Relaxed point defects in ZnTa2O6 (Pbcn)

Each is one defect in a periodic cell, named by the atoms that it adds and removes. Nearby atoms may have rearranged, and its site needn't be the most stable one. Unless it was free, the lattice is the bulk crystal's, which may come from another functional.

One O vacancy (O95Ta32Zn16), relaxed in r2SCAN:
143
Lattice="0 0 10.1186 -9.4135 0 -5.0593 0 -17.1189 -10.1186" pbc="T T T"
O -8.342 -14.943 -12.143
Ta -7.059 -16.166 -11.379
O -5.777 -14.944 -10.617
O -3.377 -16.526 -9.754
O -8.092 -16.522 -9.749
O -8.299 -13.54 -9.739
O -3.563 -13.547 -9.732
O -8.195 -10.795 -9.524
Ta -7.08 -12.284 -8.927
Zn -9.405 -15.359 -8.841
Zn -4.705 -15.374 -8.849
Zn 0.001 -15.371 -8.849
O -5.981 -10.753 -8.081
O -1.144 -13.531 -7.953
O -6.032 -16.518 -7.947
O -1.324 -16.526 -7.945
O -5.856 -13.499 -7.938
O -3.687 -9.166 -7.256
O -8.167 -12.172 -7.18
O -3.478 -12.164 -7.208
O -8.392 -9.169 -7.199
O -8.333 -14.923 -7.076
O -3.636 -14.922 -7.086
O -8.14 -6.35 -7.1
Ta -4.7 -7.625 -6.351
Ta -7.06 -16.159 -6.318
Ta -2.372 -16.158 -6.324
Ta -0.015 -13.375 -6.315
Ta -9.374 -13.336 -6.297
Ta -4.761 -13.34 -6.345
Zn -7.059 -10.353 -6.316
Zn -2.368 -10.316 -6.333
Ta -9.378 -7.585 -6.334
Ta -7.034 -4.781 -6.319
O -5.971 -6.362 -5.584
O -5.791 -14.922 -5.546
O -1.095 -14.932 -5.547
O -5.943 -12.158 -5.419
O -1.23 -12.172 -5.421
O -5.731 -9.164 -5.436
O -0.99 -9.181 -5.449
O -8.088 -16.523 -4.688
O -3.385 -16.525 -4.692
O -8.272 -13.499 -4.674
O -3.592 -13.529 -4.674
O -8.392 -7.953 -4.687
O -3.676 -7.951 -4.702
O -8.176 -4.965 -4.69
O -3.483 -4.955 -4.695
O -3.425 -10.771 -4.574
O -8.323 -2.216 -4.552
O -8.151 -10.745 -4.526
Zn -4.703 -15.367 -3.799
Ta -2.353 -12.376 -3.798
Ta -4.675 -9.532 -3.822
Ta -0.024 -9.542 -3.766
Zn -7.048 -6.793 -3.821
Zn -2.366 -6.804 -3.775
Ta -9.403 -3.771 -3.784
Ta -4.689 -3.755 -3.776
Ta -7.056 -0.959 -3.791
Ta -7.06 -12.295 -3.725
O -5.981 -10.731 -3.056
O -1.298 -10.762 -3.015
O -5.781 -2.208 -3.023
O -6.027 -16.519 -2.89
O -1.313 -16.52 -2.889
O -5.823 -13.515 -2.887
O -1.121 -13.521 -2.889
O -5.778 -7.984 -2.874
O -1.028 -7.946 -2.882
O -5.934 -4.967 -2.914
O -1.218 -4.957 -2.894
O -8.216 -12.22 -2.168
O -3.668 -9.155 -2.181
O -8.282 -3.63 -2.158
O -3.571 -3.618 -2.152
O -8.083 -0.623 -2.161
O -3.37 -0.611 -2.162
O -3.476 -12.159 -2.148
O -3.609 -14.928 -2.028
O -8.136 -6.391 -2.02
O -3.428 -6.354 -2.047
Zn -7.304 -9.468 -1.787
Ta -2.329 -16.159 -1.254
Ta -4.693 -13.375 -1.269
Zn -2.387 -10.364 -1.272
Ta -4.669 -7.603 -1.263
Ta -7.045 -4.815 -1.27
Ta -2.333 -4.801 -1.251
Zn -4.699 -1.724 -1.263
O -1.072 -14.925 -0.482
O -5.959 -6.359 -0.51
O -1.272 -6.373 -0.484
O -1.226 -12.16 -0.354
O -5.758 -9.156 -0.403
O -1.052 -9.179 -0.359
O -5.833 -3.611 -0.38
O -1.112 -3.61 -0.371
O -6.033 -0.616 -0.358
O -1.314 -0.617 -0.358
O -5.888 -12.232 -0.323
O -8.369 -7.961 0.374
O -3.661 -7.951 0.356
O -8.179 -4.969 0.369
O -3.476 -4.953 0.37
O -3.435 -10.766 0.508
O -8.329 -2.211 0.499
O -3.622 -2.206 0.498
Ta -4.755 -9.53 1.221
Ta -0.063 -9.534 1.222
Ta -4.71 -3.755 1.247
Ta -2.371 -12.349 1.271
Zn -7.049 -6.783 1.257
Zn -2.323 -6.827 1.284
Ta -9.406 -3.766 1.264
Ta -7.065 -0.957 1.27
Ta -2.347 -0.957 1.27
O -5.79 -2.208 2.028
O -1.08 -2.22 2.032
O -1.249 -10.763 2.066
O -5.738 -7.949 2.141
O -0.957 -8.004 2.209
O -5.928 -4.957 2.151
O -1.22 -4.98 2.163
O -8.277 -3.613 2.899
O -3.586 -3.598 2.9
O -8.088 -0.614 2.902
O -3.385 -0.617 2.895
O -3.408 -6.371 3.023
Ta -2.371 -4.776 3.786
Zn -9.407 -1.759 3.799
Zn -4.71 -1.75 3.798
Zn -0.004 -1.743 3.798
Ta -0.019 -7.559 3.862
O -1.284 -6.348 4.601
O -5.822 -3.597 4.688
O -1.121 -3.617 4.683
O -6.028 -0.611 4.699
O -1.327 -0.613 4.697
O -3.616 -2.209 5.563
Ta -2.343 -0.957 6.328
O -1.075 -2.213 7.09
